Relaxed point defects in SbMo26 (Im-3m)

Each is one defect in a periodic cell, named by the atoms that it adds and removes. Nearby atoms may have rearranged, and its site needn't be the most stable one. Unless it was free, the lattice is the bulk crystal's, which may come from another functional.

Mo in place of one Sb atom (Mo53Sb), relaxed in LDA:
54
Lattice="0 0 -9.3343 0 9.3343 0 9.3343 0 0" pbc="T T T"
Mo 4.667 1.559 -7.775
Mo 1.559 4.667 -7.775
Mo 4.667 4.667 -7.781
Mo 7.775 4.667 -7.775
Mo 4.667 7.775 -7.775
Mo 1.589 1.589 -7.745
Mo 7.745 1.589 -7.745
Mo 1.589 7.745 -7.745
Mo 7.745 7.745 -7.745
Mo 0 0 -6.207
Mo 3.12 0 -6.214
Mo 6.214 0 -6.214
Mo 0 3.12 -6.214
Mo 3.115 3.115 -6.219
Mo 6.219 3.115 -6.219
Mo 0 6.214 -6.214
Mo 3.115 6.219 -6.219
Mo 6.219 6.219 -6.219
Mo 1.559 1.559 -4.667
Mo 4.667 1.553 -4.667
Mo 7.775 1.559 -4.667
Mo 1.553 4.667 -4.667
Mo 4.667 4.667 -4.667
Mo 7.781 4.667 -4.667
Mo 1.559 7.775 -4.667
Mo 4.667 7.781 -4.667
Mo 7.775 7.775 -4.667
Mo 0 0 -3.128
Mo 3.12 0 -3.12
Mo 6.214 0 -3.12
Mo 0 3.12 -3.12
Mo 3.115 3.115 -3.115
Mo 6.219 3.115 -3.115
Mo 0 6.214 -3.12
Mo 3.115 6.219 -3.115
Mo 6.219 6.219 -3.115
Mo 1.589 1.589 -1.589
Mo 4.667 1.559 -1.559
Mo 7.745 1.589 -1.589
Mo 1.559 4.667 -1.559
Mo 4.667 4.667 -1.553
Mo 7.775 4.667 -1.559
Mo 1.589 7.745 -1.589
Mo 7.745 7.745 -1.589
Mo 4.667 7.775 -1.559
Sb 0 0 0
Mo 3.128 0 0
Mo 6.207 0 0
Mo 0 3.128 0
Mo 3.12 3.12 0
Mo 6.214 3.12 0
Mo 0 6.207 0
Mo 3.12 6.214 0
Mo 6.214 6.214 0

One Sb vacancy (Mo52Sb), relaxed in LDA:
53
Lattice="0 0 -9.3343 0 9.3343 0 9.3343 0 0" pbc="T T T"
Mo 3.115 3.115 -9.323
Mo 6.234 6.234 -9.326
Sb 9.165 9.165 -9.165
Mo 1.576 1.576 -7.767
Mo 4.669 1.559 -7.776
Mo 1.559 4.669 -7.776
Mo 4.678 4.678 -7.791
Mo 7.78 4.723 -7.78
Mo 4.723 7.78 -7.78
Mo 7.732 1.617 -7.732
Mo 1.617 7.732 -7.732
Mo 0.003 0.003 -6.21
Mo 3.131 0.004 -6.22
Mo 0.004 3.131 -6.22
Mo 3.112 3.112 -6.223
Mo 6.215 3.126 -6.215
Mo 3.126 6.215 -6.215
Mo 6.241 6.241 -6.241
Mo 9.326 6.234 -6.234
Mo 6.234 9.326 -6.234
Mo 1.551 1.551 -4.675
Mo 4.669 1.559 -4.669
Mo 7.776 1.559 -4.669
Mo 1.559 4.669 -4.669
Mo 4.679 4.679 -4.679
Mo 7.791 4.678 -4.678
Mo 1.559 7.776 -4.669
Mo 4.678 7.791 -4.678
Mo 7.78 7.78 -4.723
Mo 0.002 0.002 -3.111
Mo 6.22 0.004 -3.131
Mo 3.104 3.104 -3.104
Mo 6.223 3.112 -3.112
Mo 9.323 3.115 -3.115
Mo 0.004 6.22 -3.131
Mo 3.112 6.223 -3.112
Mo 6.215 6.215 -3.126
Mo 3.115 9.323 -3.115
Mo 1.559 1.559 -1.559
Mo 4.675 1.551 -1.551
Mo 7.767 1.576 -1.576
Mo 1.551 4.675 -1.551
Mo 4.669 4.669 -1.559
Mo 7.776 4.669 -1.559
Mo 7.732 7.732 -1.617
Mo 1.576 7.767 -1.576
Mo 4.669 7.776 -1.559
Mo 3.111 0.002 -0.002
Mo 6.21 0.003 -0.003
Mo 0.002 3.111 -0.002
Mo 6.22 3.131 -0.004
Mo 0.003 6.21 -0.003
Mo 3.131 6.22 -0.004
